Relaxed structures from a DFT study of these cases:
- Ti in place of one Al atom in the top plane of the Al-terminated Al3Ti(110) surface
- Ti in place of one Al atom 1.1 Å below the Al-terminated Al3Ti(110) surface
- Ti in place of one Al atom 4.0 Å below the Al-terminated Al3Ti(110) surface
- Ti in place of one Al atom 5.4 Å below the Al-terminated Al3Ti(110) surface

They can include metastable forms, forms that only their symmetry keeps from distorting, and reference structures, such as a clean host or a free molecule. Many lattices were held, and may come from another functional. Learned potentials proposed many of the starting structures, and made any amorphous part.

A slab (41 Al and 13 Ti atoms), relaxed in rev-vdW-DF2 with the first 18 atoms held:
54
Lattice="9.1961 0 0 -4.0263 7.6053 0 0 0 24.3" pbc="T T F"
Al 4.598 0 5.5
Al 6.992 1.268 5.5
Al 0.191 2.535 5.5
Al 2.585 3.803 5.5
Al 4.979 5.07 5.5
Al -1.823 6.338 5.5
Ti 0 0 6.854
Al 2.394 1.268 6.854
Ti 4.789 2.535 6.854
Al -2.013 3.803 6.854
Ti 0.381 5.07 6.854
Al 2.776 6.338 6.854
Al 4.598 0 8.209
Al 6.992 1.268 8.209
Al 0.191 2.535 8.209
Al 2.585 3.803 8.209
Al 4.979 5.07 8.209
Al -1.823 6.338 8.209
Al -0.001 0.001 9.566
Ti 2.395 1.268 9.636
Al 4.79 2.534 9.566
Ti -2.012 3.801 9.633
Al 0.382 5.07 9.566
Ti 2.775 6.339 9.633
Al 4.6 0 10.935
Al 0.19 2.535 10.935
Al 2.583 3.805 10.933
Al 4.98 5.07 10.932
Al -1.82 6.335 10.932
Al 6.993 1.268 10.957
Al 2.395 1.268 12.319
Ti 4.783 2.537 12.264
Al 7.187 3.786 12.321
Ti 0.381 5.07 12.27
Al 2.772 6.354 12.321
Ti -4.02 7.603 12.264
Al 2.591 3.809 13.628
Al 4.979 5.071 13.64
Al -1.829 6.332 13.627
Al 4.59 0.01 13.654
Al 6.992 1.267 13.696
Al 0.199 2.524 13.654
Ti 2.394 1.267 15.03
Ti 7.179 3.771 15.039
Ti 2.779 6.369 15.039
Al 0 0.026 15.178
Al 4.788 2.509 15.177
Al 0.381 5.07 15.17
Al 0.209 2.569 16.333
Al 2.585 3.812 16.276
Al 4.979 5.07 16.308
Al -1.824 6.328 16.276
Al 0.553 7.57 16.333
Ti 6.991 1.268 16.38

A slab (41 Al and 13 Ti atoms), relaxed in rev-vdW-DF2 with the first 18 atoms held:
54
Lattice="9.1961 0 0 -4.0263 7.6053 0 0 0 24.3" pbc="T T F"
Al 4.598 0 5.5
Al 6.992 1.268 5.5
Al 0.191 2.535 5.5
Al 2.585 3.803 5.5
Al 4.979 5.07 5.5
Al -1.823 6.338 5.5
Ti 0 0 6.854
Al 2.394 1.268 6.854
Ti 4.789 2.535 6.854
Al -2.013 3.803 6.854
Ti 0.381 5.07 6.854
Al 2.776 6.338 6.854
Al 4.598 0 8.209
Al 6.992 1.268 8.209
Al 0.191 2.535 8.209
Al 2.585 3.803 8.209
Al 4.979 5.07 8.209
Al -1.823 6.338 8.209
Al 0.382 5.069 9.546
Ti 2.395 1.268 9.634
Al 4.791 2.535 9.576
Ti -2.009 3.804 9.634
Ti 2.772 6.336 9.634
Al 5.169 7.604 9.576
Al 4.598 0.009 10.933
Al 6.993 1.268 10.935
Al 0.192 2.526 10.934
Al 2.593 3.798 10.934
Al 4.98 5.07 10.935
Al -1.829 6.343 10.933
Ti 0.382 5.07 12.202
Ti 0.012 0.006 12.301
Al 2.395 1.268 12.339
Ti 4.778 2.53 12.301
Al 7.171 3.796 12.321
Al 2.789 6.345 12.321
Al 6.993 1.269 13.649
Al 0.182 2.54 13.647
Al 2.589 3.814 13.647
Al 4.98 5.071 13.649
Al -1.823 6.327 13.647
Al 0.583 7.601 13.647
Ti 0.383 5.071 14.968
Ti 2.396 1.267 15.066
Ti 7.151 3.785 15.052
Ti 2.811 6.356 15.052
Al 0.031 0.016 15.281
Al 4.761 2.52 15.282
Al 6.994 1.268 16.33
Al 0.151 2.611 16.308
Al 2.548 3.88 16.308
Al 4.981 5.071 16.33
Al -1.782 6.26 16.308
Al 0.616 7.53 16.308

A slab (41 Al and 13 Ti atoms), relaxed in rev-vdW-DF2 with the first 18 atoms held:
54
Lattice="9.1961 0 0 -4.0263 7.6053 0 0 0 24.3" pbc="T T F"
Al 4.598 0 5.5
Al 6.992 1.268 5.5
Al 0.191 2.535 5.5
Al 2.585 3.803 5.5
Al 4.979 5.07 5.5
Al -1.823 6.338 5.5
Ti 0 0 6.854
Al 2.394 1.268 6.854
Ti 4.789 2.535 6.854
Al -2.013 3.803 6.854
Ti 0.381 5.07 6.854
Al 2.776 6.338 6.854
Al 4.598 0 8.209
Al 6.992 1.268 8.209
Al 0.191 2.535 8.209
Al 2.585 3.803 8.209
Al 4.979 5.07 8.209
Al -1.823 6.338 8.209
Al 0.011 0.005 9.565
Al 4.789 2.534 9.569
Al 0.37 5.064 9.565
Ti 2.775 6.337 9.587
Ti 2.406 1.274 9.655
Ti 7.171 3.796 9.655
Al 7.006 1.243 10.942
Al 0.19 2.534 10.935
Al 2.57 3.826 10.942
Al 4.967 5.095 10.942
Al -1.823 6.337 10.935
Al 0.582 7.58 10.942
Ti 0.043 0.023 12.277
Al 2.414 1.278 12.34
Ti 4.787 2.534 12.275
Al 7.16 3.791 12.34
Ti 0.336 5.046 12.277
Ti 2.774 6.337 12.332
Al 7.013 1.234 13.675
Al 0.189 2.534 13.654
Al 2.56 3.835 13.675
Al 4.963 5.107 13.675
Al -1.824 6.337 13.654
Al 0.584 7.567 13.675
Ti 2.398 1.269 15.04
Ti 7.175 3.798 15.039
Ti 2.774 6.337 15.148
Al 4.786 2.534 15.183
Al 0.381 5.07 15.226
Al 5.166 7.603 15.227
Al 4.58 0.019 16.341
Al 6.982 1.291 16.341
Al 0.188 2.534 16.313
Al 2.59 3.777 16.341
Al 4.993 5.048 16.341
Al -1.825 6.336 16.313

A slab (41 Al and 13 Ti atoms), relaxed in rev-vdW-DF2 with the first 18 atoms held:
54
Lattice="9.1961 0 0 -4.0263 7.6053 0 0 0 24.3" pbc="T T F"
Al 4.598 0 5.5
Al 6.992 1.268 5.5
Al 0.191 2.535 5.5
Al 2.585 3.803 5.5
Al 4.979 5.07 5.5
Al -1.823 6.338 5.5
Ti 0 0 6.854
Al 2.394 1.268 6.854
Ti 4.789 2.535 6.854
Al -2.013 3.803 6.854
Ti 0.381 5.07 6.854
Al 2.776 6.338 6.854
Al 4.598 0 8.209
Al 6.992 1.268 8.209
Al 0.191 2.535 8.209
Al 2.585 3.803 8.209
Al 4.979 5.07 8.209
Al -1.823 6.338 8.209
Al -0.006 0.025 9.577
Ti 2.386 1.278 9.641
Al 4.789 2.534 9.574
Ti -2.005 3.792 9.641
Al 0.388 5.045 9.576
Ti 2.776 6.338 9.624
Al 6.975 1.259 10.94
Al 2.603 3.812 10.939
Al 4.988 5.074 10.942
Al -1.822 6.338 10.937
Al 0.564 7.602 10.942
Ti 0.191 2.535 10.966
Ti -0.005 0.013 12.278
Al 2.38 1.279 12.336
Ti 4.789 2.536 12.292
Al -1.999 3.791 12.336
Ti 0.387 5.059 12.278
Al 2.776 6.338 12.328
Al 6.984 1.277 13.649
Al 2.593 3.794 13.648
Al -1.823 6.339 13.638
Al 0.191 2.536 13.688
Al 4.974 5.083 13.653
Al 0.577 7.594 13.654
Ti 2.775 6.338 15.047
Ti 2.409 1.26 15.065
Ti 7.168 3.812 15.065
Al 0.004 0.006 15.211
Al 4.789 2.536 15.213
Al 0.377 5.066 15.212
Al 6.999 1.265 16.306
Al 0.19 2.536 16.321
Al 2.577 3.806 16.306
Al 4.966 5.077 16.307
Al -1.823 6.338 16.295
Al 0.584 7.6 16.308
